Relaxed structures from a DFT study of randomly placed Al vacancies in HfAl (Cmcm); 6.2 per 100 lattice sites, or 12% of the Al sites

They can include metastable forms, forms that only their symmetry keeps from distorting, and reference structures, such as a clean host or a free molecule. Many lattices were held, and may come from another functional. Learned potentials proposed many of the starting structures, and made any amorphous part.

A periodic cell (84 Al and 96 Hf atoms), relaxed in PBEsol with the lattice free:
180
Lattice="-6.4644 10.7871 8.3615 6.4307 10.7721 -8.3683 -12.8954 0.0229 -8.3653" pbc="T T T"
Al -8.135 11.522 -13.61
Hf -8.083 14.353 -13.56
Hf -6.412 9.058 -13.469
Hf -3.258 12.515 -11.624
Hf -6.446 12.574 -11.625
Al -9.667 4.652 -11.455
Hf -8.063 7.216 -11.476
Al -8.172 10.056 -11.465
Al -1.464 10.112 -11.486
Hf -9.676 12.637 -11.516
Al -9.707 15.472 -11.512
Hf -3.257 9.081 -9.581
Al -4.958 11.475 -9.499
Hf -4.807 14.304 -9.455
Hf -1.662 14.321 -9.484
Al -6.454 6.147 -9.393
Hf -6.455 9.013 -9.39
Hf -0.007 9.014 -9.383
Al -11.219 11.528 -9.406
Al -8 11.52 -9.373
Al 1.726 11.503 -9.421
Hf -11.332 14.364 -9.436
Hf -8.095 14.417 -9.441
Al -9.809 16.939 -9.403
Hf -11.261 3.6 -9.306
Hf -8.129 3.624 -9.254
Al -9.695 6.098 -9.312
Hf -9.593 9.008 -9.219
Hf -0.055 12.508 -7.415
Hf -12.972 12.585 -7.399
Hf -9.692 12.583 -7.356
Hf -3.215 12.552 -7.401
Al -6.442 15.481 -7.444
Hf -4.869 17.896 -7.393
Hf -8.035 17.964 -7.419
Hf -12.855 1.788 -7.319
Al -13.021 4.674 -7.324
Al -6.338 4.678 -7.289
Al -3.232 4.66 -7.298
Hf -8.027 7.117 -7.281
Hf -11.315 7.249 -7.31
Hf -4.831 7.236 -7.335
Hf -1.617 7.199 -7.278
Hf 1.592 7.163 -7.3
Al -4.682 10.043 -7.331
Al 1.533 10.016 -7.283
Al 4.897 10.008 -7.307
Al -11.46 10.062 -7.346
Al -1.693 10.054 -7.345
Hf -6.42 12.59 -7.307
Hf 3.174 12.592 -7.286
Al -9.711 15.446 -7.335
Al -3.234 15.395 -7.344
Al -12.914 15.46 -7.325
Hf -11.34 18.063 -7.269
Al -11.32 20.919 -7.302
Hf -9.712 1.721 -7.201
Hf -9.683 8.997 -5.355
Hf -6.521 9.046 -5.36
Hf -6.422 19.748 -5.373
Hf -11.293 3.626 -5.301
Hf -8.141 3.633 -5.325
Al -9.753 6.096 -5.301
Hf 3.21 8.959 -5.269
Al -8.121 11.474 -5.339
Al -11.314 11.566 -5.263
Hf -8.064 14.367 -5.298
Hf 1.595 14.399 -5.265
Al -6.489 16.909 -5.271
Al 0.013 16.916 -5.279
Al -9.652 16.985 -5.257
Al -7.907 0.757 -5.239
Hf -4.776 3.54 -5.2
Hf -1.634 3.672 -5.165
Al -12.98 6.186 -5.248
Al -6.356 6.184 -5.195
Al -3.258 6.16 -5.172
Al -0.034 6.166 -5.181
Hf -12.954 9.024 -5.182
Al -1.64 11.492 -5.174
Al -14.581 11.558 -5.244
Al -4.79 11.562 -5.231
Al 1.51 11.553 -5.203
Hf -1.638 14.331 -5.207
Hf -14.523 14.399 -5.234
Hf -11.331 14.428 -5.205
Hf -4.881 14.409 -5.248
Al -3.273 16.91 -5.25
Al -12.941 16.953 -5.212
Hf -0.076 9.047 -5.061
Hf -9.737 19.885 -5.088
Hf -3.177 9.027 -5.018
Hf -3.2 1.787 -3.245
Al -9.726 4.641 -3.177
Al -6.462 4.638 -3.171
Hf -8.105 7.2 -3.214
Al -8.125 10.037 -3.166
Al -5.041 10.061 -3.172
Hf -9.684 12.587 -3.152
Hf -6.54 12.597 -3.207
Al -9.645 15.449 -3.16
Al -3.249 15.396 -3.153
Al -0.024 15.408 -3.162
Hf -4.864 17.949 -3.163
Hf -11.312 17.963 -3.15
Hf -8.074 18.047 -3.156
Hf -1.636 17.96 -3.179
Al -4.881 20.796 -3.163
Al 0.064 4.618 -3.104
Al -12.854 4.708 -3.093
Hf -11.319 7.186 -3.098
Hf 1.632 7.197 -3.125
Al -11.249 10.044 -3.144
Al 1.769 10.028 -3.106
Al -14.542 10.06 -3.101
Hf -12.91 12.562 -3.127
Al -12.973 15.417 -3.1
Al -6.513 15.438 -3.145
Hf -6.45 1.797 -3.029
Al -3.26 4.692 -3.013
Hf -1.654 7.096 -3.004
Hf -14.484 7.185 -3.03
Hf -4.787 7.199 -2.959
Hf -3.231 12.485 -3.015
Hf -0.069 12.495 -3.036
Hf -16.15 12.595 -3.033
Hf -0.057 8.998 -1.196
Hf -3.216 9.228 -1.197
Al -1.677 0.736 -1.054
Hf -1.549 3.545 -1.081
Al -9.592 6.137 -1.066
Al -6.591 6.107 -1.054
Hf -6.493 8.938 -1.053
Hf -11.257 14.391 -1.062
Hf -4.869 14.388 -1.055
Hf -1.632 14.407 -1.066
Al -3.251 16.922 -1.06
Al 0.003 16.949 -1.066
Hf -0.035 19.817 -1.081
Hf -4.912 3.574 -1.04
Al 0.115 6.112 -1.034
Hf -16.144 9 -1.048
Hf -9.722 9.004 -0.968
Hf -12.87 9.081 -0.982
Al -11.254 11.504 -0.963
Al -8.086 11.537 -1.021
Al -14.493 11.556 -0.998
Al -5.047 11.555 -1.04
Hf -8.099 14.384 -1.014
Al -6.493 16.94 -1.044
Al -9.661 16.966 -1.048
Hf -3.24 19.759 -1.025
Hf -1.706 7.235 0.821
Al -3.184 4.7 0.932
Hf -4.778 7.149 0.914
Hf -3.191 12.512 0.865
Al -6.509 4.608 1.029
Al -4.843 10.022 1.015
Al -1.589 10.082 0.956
Hf -12.92 12.641 1.014
Al -3.252 15.401 1.044
Hf -1.632 17.95 1.033
Hf -8.102 7.25 1.086
Al -14.659 10.029 1.068
Al -7.987 10.101 1.113
Hf -9.643 12.53 1.15
Al -6.48 15.438 1.067
Hf -6.519 12.567 1.182
Hf -9.75 9.042 3.047
Al -3.154 6.162 3.089
Hf -6.397 8.998 3.136
Hf -3.205 8.982 3.103
Al -11.436 11.479 3.086
Al -4.699 11.529 3.119
Hf -4.858 14.366 3.148
Al -3.238 16.9 3.147
Al -8.099 10.081 5.128
Hf -4.837 7.211 5.18
Hf -6.46 12.531 5.179
Al -4.814 10.109 5.268

A periodic cell (84 Al and 96 Hf atoms), relaxed in PBEsol with the lattice free:
180
Lattice="6.457 0.0071 -12.5168 12.8962 0.0053 8.3354 -1.622 -16.154 0.0051" pbc="T T T"
Hf 4.695 -14.355 -11.698
Al 4.978 -11.497 -11.512
Hf 6.444 -8.929 -11.47
Al 6.411 -6.114 -11.495
Hf 9.575 -1.732 -9.553
Al 6.319 -15.442 -9.519
Hf 6.45 -1.74 -9.548
Al 9.662 -15.389 -9.367
Hf 6.411 -12.611 -9.387
Hf 9.658 -12.51 -9.38
Al 4.742 -9.994 -9.419
Al 7.978 -10.023 -9.403
Hf 4.826 -7.163 -9.378
Hf 8.063 -7.168 -9.409
Al 6.438 -4.609 -9.395
Al 9.673 -4.624 -9.388
Al 11.36 -11.412 -7.364
Hf 9.672 -9.006 -7.401
Al 11.121 -0.759 -7.35
Hf 7.992 -14.373 -7.297
Hf 11.234 -14.286 -7.349
Al 4.764 -11.531 -7.342
Al 8.008 -11.502 -7.336
Hf 6.427 -8.966 -7.311
Al 3.185 -6.135 -7.312
Al 6.478 -6.113 -7.298
Al 9.665 -6.138 -7.291
Al 12.852 -6.149 -7.311
Hf 4.834 -3.596 -7.31
Hf 8.06 -3.574 -7.297
Hf 11.258 -3.587 -7.29
Al 4.883 -0.739 -7.342
Al 8.04 -0.703 -7.306
Hf 4.83 -14.392 -7.241
Hf 3.175 -9.009 -7.228
Hf 12.934 -8.969 -7.208
Hf 16.005 -1.77 -5.428
Al 12.719 -15.47 -5.325
Al 9.752 -15.43 -5.26
Hf 9.618 -12.584 -5.297
Hf 4.825 -7.185 -5.251
Hf 14.524 -7.118 -5.26
Al 16.159 -4.634 -5.269
Hf 12.909 -1.799 -5.341
Al 3.135 -15.421 -5.212
Hf 3.251 -12.593 -5.244
Hf 6.451 -12.524 -5.231
Hf 16.096 -12.296 -5.164
Al 4.905 -10.034 -5.213
Al 8.113 -9.992 -5.234
Al 11.139 -10.007 -5.231
Hf 8.074 -7.14 -5.173
Hf 11.273 -7.15 -5.17
Al 3.227 -4.618 -5.212
Al 6.447 -4.606 -5.2
Al 12.912 -4.634 -5.239
Hf 3.224 -1.771 -5.228
Hf 9.657 -1.822 -5.22
Hf 6.438 -1.733 -5.193
Hf 12.875 -12.542 -5.114
Al 9.668 -4.712 -5.144
Hf 14.508 -14.376 -3.344
Hf 16.103 -9.112 -3.345
Al 17.547 -0.684 -3.276
Hf 4.89 -14.424 -3.202
Hf 8.019 -14.383 -3.242
Al 1.762 -11.453 -3.17
Hf 12.901 -8.994 -3.241
Al 16.14 -6.157 -3.164
Hf 14.508 -3.595 -3.164
Hf 17.737 -3.538 -3.168
Al 11.267 -0.775 -3.158
Al 14.529 -0.751 -3.202
Al 8.12 -0.703 -3.178
Hf 1.603 -14.299 -3.116
Hf 11.265 -14.332 -3.118
Al 4.813 -11.541 -3.131
Al 8.087 -11.515 -3.13
Al 11.128 -11.477 -3.14
Hf 3.215 -8.984 -3.149
Hf 6.497 -8.968 -3.13
Al 3.291 -6.12 -3.122
Al 6.395 -6.125 -3.109
Al 12.95 -6.132 -3.124
Hf 1.641 -3.608 -3.086
Hf 4.838 -3.573 -3.096
Hf 8.064 -3.59 -3.122
Hf 11.3 -3.623 -3.138
Al 1.623 -0.749 -3.079
Al 4.798 -0.739 -3.094
Hf 9.645 -8.909 -3.046
Hf 12.931 -12.506 -1.197
Hf 16.047 -12.485 -1.225
Al 9.591 -15.403 -1.061
Al 12.946 -15.367 -1.094
Al 16.122 -15.35 -1.119
Hf 0.038 -12.608 -1.131
Al 1.567 -10 -1.072
Al 14.496 -10.042 -1.111
Hf 14.539 -7.223 -1.099
Hf 1.615 -7.134 -1.065
Al 16.14 -4.637 -1.08
Hf 6.508 -1.778 -1.058
Al 3.271 -15.363 -1.019
Al 6.489 -15.407 -1.033
Hf 6.451 -12.556 -1.033
Hf 3.272 -12.516 -0.959
Hf 9.666 -12.535 -0.996
Al 4.868 -10.033 -1.022
Al 8.01 -10.03 -1.014
Al 11.377 -9.988 -1.046
Hf 4.825 -7.21 -1.031
Hf 8.067 -7.144 -0.993
Hf 11.293 -7.138 -1.01
Al 3.25 -4.652 -1.031
Al 9.674 -4.741 -1.009
Al 6.517 -4.612 -1.002
Al 12.861 -4.616 -1.03
Hf 9.672 -1.86 -0.995
Hf 12.902 -1.754 -1.045
Hf 16.11 -1.777 -1.047
Al 0.15 -15.483 -0.939
Hf 3.23 -1.781 -0.909
Hf 11.267 -14.361 1.016
Hf 14.492 -14.314 1.029
Al 1.548 -11.517 1.039
Hf 9.669 -8.932 0.98
Al 3.251 -6.162 1.05
Al 13.02 -6.133 1.023
Hf 1.593 -3.681 1.01
Hf 4.808 -3.545 1.036
Hf 14.543 -3.543 1.007
Al 14.516 -0.681 1.036
Hf 1.656 -14.36 1.085
Hf 8.072 -14.373 1.118
Hf 4.898 -14.335 1.124
Al 8.064 -11.517 1.104
Al 11.337 -11.517 1.071
Al 14.44 -11.468 1.088
Hf 3.2 -9.032 1.053
Hf 6.472 -8.975 1.119
Al 6.347 -6.13 1.052
Hf 11.259 -3.627 1.146
Al 8.075 -0.754 1.111
Al 5.008 -0.723 1.082
Al 11.269 -0.745 1.071
Al 4.904 -11.433 1.167
Hf 12.885 -8.988 1.171
Hf 8.118 -3.649 1.194
Hf 11.304 -7.176 3.031
Hf 8.028 -7.142 3.104
Al 6.318 -4.666 3.126
Al 13.01 -4.639 3.121
Hf 12.913 -1.793 3.119
Al 9.705 -15.386 3.224
Al 12.845 -15.335 3.168
Hf 6.5 -12.62 3.164
Hf 9.693 -12.559 3.249
Al 8.173 -9.997 3.191
Al 11.077 -10.045 3.219
Hf 4.823 -7.252 3.159
Hf 14.539 -7.151 3.174
Hf 9.695 -1.73 3.235
Al 6.551 -15.466 3.327
Hf 12.821 -12.455 3.292
Hf 6.538 -1.797 3.268
Hf 12.99 -9.026 5.017
Al 9.739 -6.134 5.106
Hf 8.106 -3.76 5.085
Hf 11.238 -3.594 5.085
Al 12.825 -6.148 5.188
Al 7.918 -11.474 5.295
Al 11.462 -0.712 5.328
Hf 11.262 -14.392 5.431
Hf 9.568 -9.031 5.428
Hf 8.201 -14.327 5.477
Al 11.506 -10.092 7.155
Al 12.821 -4.612 7.247
Hf 11.262 -7.24 7.277
Hf 13.005 -1.731 7.452

A periodic cell (84 Al and 96 Hf atoms), relaxed in PBEsol with the lattice free:
180
Lattice="9.6389 10.7671 -0.0181 -4.8278 5.3697 12.5625 9.6307 -10.7739 8.3801" pbc="T T T"
Al 1.67 -0.732 1.039
Hf 3.227 1.791 1.037
Al 6.408 4.621 1.033
Hf 8.042 7.174 1.009
Hf 3.246 -1.778 3.147
Hf 1.588 3.629 3.073
Hf 8 3.564 3.135
Al 3.157 6.138 3.12
Al 9.573 6.136 3.146
Hf 9.643 9.022 3.124
Al 4.852 0.739 3.165
Al 1.656 0.785 3.201
Hf 4.82 3.587 3.196
Al 6.457 6.108 3.157
Hf 6.419 8.955 3.167
Al 7.968 11.55 3.188
Al 8.015 -0.766 5.233
Al 11.224 -0.776 5.221
Hf 9.643 1.771 5.187
Hf 12.836 1.771 5.229
Al 12.917 4.617 5.203
Hf 4.808 7.145 5.246
Hf 11.24 7.137 5.185
Al 6.511 -6.142 5.255
Al 1.613 -0.763 5.258
Al 4.856 -0.725 5.291
Hf -0.04 1.784 5.306
Al 3.162 4.611 5.286
Al 6.402 4.612 5.298
Al 9.548 4.61 5.264
Hf 8.016 7.189 5.275
Al 8.021 10.071 5.305
Hf 4.902 -3.637 5.43
Hf 3.282 1.764 5.378
Hf 6.387 1.758 5.401
Hf 7.978 -3.639 5.469
Hf 9.637 -1.852 7.321
Hf 3.226 -1.838 7.319
Hf 12.843 -1.8 7.327
Al 1.571 0.698 7.328
Al 8.178 0.723 7.331
Al 11.224 0.725 7.337
Al 14.465 0.768 7.321
Hf 11.266 3.567 7.291
Hf 14.491 3.642 7.302
Al 9.65 6.114 7.331
Al 12.746 6.082 7.32
Hf 6.449 8.929 7.348
Hf 3.179 8.981 7.322
Hf 9.623 8.972 7.334
Hf 6.471 -1.729 7.356
Hf -1.604 3.697 7.425
Al 0.01 6.081 7.395
Al 3.153 6.112 7.379
Al 6.426 6.09 7.4
Hf 8.041 -7.048 7.508
Hf 1.599 3.563 7.527
Hf 7.952 3.594 7.465
Hf 4.797 3.745 7.559
Hf 8.013 -3.695 9.209
Hf 6.451 12.544 9.202
Hf 11.186 -3.706 9.298
Hf 4.846 -3.611 9.287
Hf 6.347 1.634 9.259
Hf 3.25 1.678 9.313
Al 4.821 10.099 9.316
Al 12.949 -6.142 9.417
Hf 14.484 -3.584 9.447
Al 1.621 -0.786 9.428
Al 4.773 -0.769 9.382
Al 8.086 -0.799 9.413
Al 11.236 -0.808 9.438
Al 14.503 -0.742 9.416
Al 17.623 -0.729 9.434
Hf -0.04 1.676 9.39
Hf 16.064 1.87 9.422
Al 9.723 4.629 9.419
Al 12.904 4.597 9.428
Hf 1.598 7.197 9.412
Hf 4.791 7.219 9.377
Hf 8.051 7.169 9.404
Hf 11.238 7.173 9.44
Al 8.031 10.035 9.372
Hf 9.635 -9.016 9.46
Al 6.283 -6.016 9.544
Hf 12.86 1.735 9.453
Hf 9.655 1.786 9.479
Hf 1.612 3.598 11.235
Hf 4.802 3.621 11.162
Hf 8.097 -7.128 11.439
Al 9.651 -4.685 11.427
Hf 6.433 -1.929 11.393
Hf -1.58 3.614 11.384
Hf 7.94 3.588 11.387
Al -0.003 6.058 11.424
Al 3.217 6.09 11.418
Al 6.38 6.078 11.41
Hf 9.598 -1.861 11.516
Hf 12.895 -1.775 11.53
Al 1.669 0.709 11.522
Al 4.823 0.731 11.491
Al 7.921 0.707 11.477
Al 11.267 0.716 11.537
Hf 11.254 3.576 11.534
Al 9.603 6.124 11.492
Al 12.883 6.134 11.472
Al -3.23 6.165 11.511
Hf 0.02 8.931 11.454
Hf 6.392 8.94 11.459
Hf 3.221 8.997 11.475
Al 1.618 11.516 11.492
Al 4.872 11.533 11.455
Al 7.932 11.523 11.473
Hf 4.798 14.377 11.55
Hf 3.234 -1.801 11.573
Al 14.542 0.731 11.574
Hf 14.451 3.539 11.587
Hf 9.644 9.025 11.565
Al 6.506 -6.079 13.538
Hf 0.011 1.747 13.528
Hf 9.56 1.771 13.528
Al 3.217 4.54 13.493
Al 0.04 4.594 13.543
Al 6.305 4.595 13.519
Al 9.657 -6.153 13.628
Hf 4.806 -3.582 13.605
Hf 8.067 -3.645 13.611
Hf 11.195 -3.61 13.608
Al 7.935 -0.789 13.593
Al 11.22 -0.779 13.611
Al 4.974 -0.714 13.597
Hf 6.392 1.772 13.636
Al 9.558 4.603 13.57
Al 12.849 4.647 13.588
Hf 1.611 7.138 13.567
Hf 4.767 7.146 13.603
Hf 11.239 7.109 13.573
Hf 8.008 7.176 13.564
Al 4.818 10.006 13.596
Al 7.92 10.027 13.597
Al 14.485 -0.725 13.708
Hf 3.22 1.666 13.652
Hf 12.887 1.753 13.667
Hf 6.415 12.565 13.652
Hf 16.085 1.768 13.826
Hf 3.164 -1.733 15.522
Hf 14.474 3.625 15.627
Hf 9.688 8.987 15.587
Al 6.385 -4.622 15.7
Hf 9.593 -1.831 15.717
Al 1.525 0.721 15.718
Al 8.051 0.732 15.71
Al 11.122 0.751 15.668
Hf 1.624 3.524 15.668
Hf 4.77 3.544 15.699
Hf 7.944 3.557 15.671
Hf 11.251 3.605 15.674
Al 3.131 6.081 15.697
Al 6.408 6.096 15.663
Al 9.601 6.125 15.672
Al 12.865 6.166 15.686
Hf 6.391 8.98 15.741
Al 8.149 11.526 15.704
Hf 6.381 -1.774 15.756
Hf 12.846 1.768 17.717
Al 6.277 -6.11 17.81
Hf 7.983 -3.618 17.792
Hf 4.775 -3.503 17.828
Al 7.969 -0.77 17.82
Al 4.685 -0.673 17.788
Al 11.234 -0.735 17.765
Hf 6.35 1.706 17.837
Hf 9.635 1.803 17.803
Al 9.607 4.634 17.77
Al 12.885 4.656 17.777
Hf 11.226 7.164 17.773
Hf 11.257 3.595 19.837
Al 8.109 0.72 19.885
Al 12.827 6.174 19.89
Hf 6.333 -1.708 19.975
